Relaxed structures: F-43m BN(110) on Fm-3m SrO(100)

3 cells of BN(110) on 2 of SrO(100), with [001] along [011]; the film is strained by +0.8% and −4.9% in the plane and −0.2% along its normal. The learned potential PET-MAD placed the film on the substrate, for up to three pairs of terminations. DFT then relaxed up to 6 Å on each side of the interface, with the rest of the substrate held and the rest of the film rigid, and the same atoms of each slab alone.

The interface (33 B, 33 N, 14 O and 14 Sr atoms), relaxed in r2SCAN+rVV10:
94
Lattice="3.6408 0 0 0 7.2816 0 0 0 44.8" pbc="T T F"
Sr 3.64 0 7.138
Sr 3.64 3.641 7.138
O 1.819 1.816 7.208
O 1.819 5.457 7.208
O 3.639 0.001 9.689
Sr 1.821 1.822 9.688
O 3.639 3.642 9.689
Sr 1.821 5.463 9.688
Sr 0 0 12.269
O 1.82 1.82 12.269
Sr 0 3.641 12.269
O 1.82 5.461 12.269
O 0 0 14.844
Sr 1.82 1.82 14.844
O 0 3.641 14.844
Sr 1.82 5.461 14.844
Sr 0 0 17.418
O 1.82 1.82 17.418
Sr 0 3.641 17.418
O 1.82 5.461 17.418
O 0.007 0.071 19.994
Sr 1.825 1.82 19.963
O 0.007 3.568 19.993
Sr 1.811 5.46 19.968
O 1.867 5.459 22.306
Sr 3.61 3.774 22.682
Sr 3.61 7.144 22.682
O 2.011 1.817 23.293
B 1.48 1.817 24.697
N 0.675 0.576 24.936
N 0.674 3.057 24.936
N 0.666 5.457 24.966
B 1.374 4.24 25.226
B 1.375 6.675 25.226
N 2.49 1.816 26.144
B 3.381 0.629 26.168
B 3.381 3.004 26.168
N 2.479 4.242 26.212
B 3.356 5.457 26.217
N 2.48 6.672 26.214
B 1.575 1.816 27.449
N 0.65 0.606 27.49
N 0.65 3.027 27.49
B 1.552 4.234 27.523
N 0.643 5.457 27.503
B 1.551 6.68 27.525
B 3.39 0.603 28.765
N 2.473 1.816 28.765
B 3.39 3.03 28.765
N 2.473 4.244 28.765
B 3.39 5.457 28.765
N 2.473 6.671 28.765
N 0.652 0.603 30.04
B 1.569 1.816 30.039
N 0.652 3.03 30.04
B 1.569 4.243 30.039
N 0.652 5.457 30.04
B 1.569 6.67 30.039
B 3.39 0.603 31.313
N 2.473 1.816 31.314
B 3.39 3.03 31.313
N 2.473 4.244 31.314
B 3.39 5.457 31.313
N 2.473 6.671 31.314
N 0.652 0.603 32.588
B 1.569 1.816 32.587
N 0.652 3.03 32.588
B 1.569 4.243 32.587
N 0.652 5.457 32.588
B 1.569 6.67 32.587
B 3.39 0.603 33.861
N 2.473 1.816 33.862
B 3.39 3.03 33.861
N 2.473 4.244 33.862
B 3.39 5.457 33.861
N 2.473 6.671 33.862
N 0.65 0.603 35.129
B 1.566 1.817 35.111
N 0.65 3.03 35.129
B 1.566 4.244 35.111
N 0.65 5.457 35.129
B 1.566 6.671 35.111
B 3.384 0.604 36.45
N 2.49 1.817 36.431
B 3.384 3.031 36.45
N 2.49 4.244 36.431
B 3.384 5.458 36.45
N 2.49 6.671 36.431
B 1.38 1.817 37.451
B 1.38 4.245 37.451
B 1.38 6.672 37.451
N 0.69 0.604 37.686
N 0.69 3.031 37.686
N 0.69 5.458 37.686

The strained slab of F-43m BN(110) alone (33 B and 33 N atoms), relaxed in r2SCAN+rVV10:
66
Lattice="3.6408 0 0 0 7.2816 0 0 0 25.92" pbc="T T F"
N 0.697 0.6 6.583
N 0.697 3.028 6.585
N 0.697 5.455 6.582
B 1.393 1.813 6.804
B 1.394 4.242 6.802
B 1.393 6.668 6.802
B 3.381 0.6 7.807
N 2.49 1.813 7.835
B 3.38 3.028 7.808
N 2.49 4.242 7.835
B 3.381 5.455 7.806
N 2.49 6.668 7.834
N 0.652 0.601 9.14
N 0.652 3.029 9.14
N 0.651 5.456 9.14
B 1.563 1.815 9.153
B 1.563 4.243 9.153
B 1.564 6.669 9.153
B 3.393 0.601 10.412
N 2.477 1.815 10.412
B 3.393 3.028 10.412
N 2.477 4.242 10.412
B 3.393 5.455 10.412
N 2.477 6.669 10.412
N 0.656 0.601 11.686
B 1.573 1.815 11.686
N 0.656 3.028 11.686
B 1.573 4.242 11.686
N 0.656 5.455 11.686
B 1.573 6.669 11.686
B 3.393 0.601 12.96
N 2.477 1.815 12.96
B 3.393 3.028 12.96
N 2.477 4.242 12.96
B 3.393 5.455 12.96
N 2.477 6.669 12.96
N 0.656 0.601 14.234
B 1.573 1.815 14.234
N 0.656 3.028 14.234
B 1.573 4.242 14.234
N 0.656 5.455 14.234
B 1.573 6.669 14.234
B 3.393 0.601 15.508
N 2.477 1.815 15.508
B 3.393 3.028 15.508
N 2.477 4.242 15.508
B 3.393 5.455 15.508
N 2.477 6.669 15.508
N 0.654 0.602 16.776
B 1.57 1.815 16.758
N 0.654 3.029 16.776
B 1.57 4.242 16.758
N 0.654 5.456 16.776
B 1.57 6.669 16.758
B 3.388 0.602 18.096
N 2.494 1.815 18.077
B 3.388 3.029 18.096
N 2.494 4.243 18.077
B 3.388 5.456 18.096
N 2.494 6.67 18.077
B 1.384 1.816 19.098
B 1.384 4.243 19.098
B 1.384 6.67 19.098
N 0.694 0.602 19.332
N 0.694 3.029 19.332
N 0.694 5.457 19.332
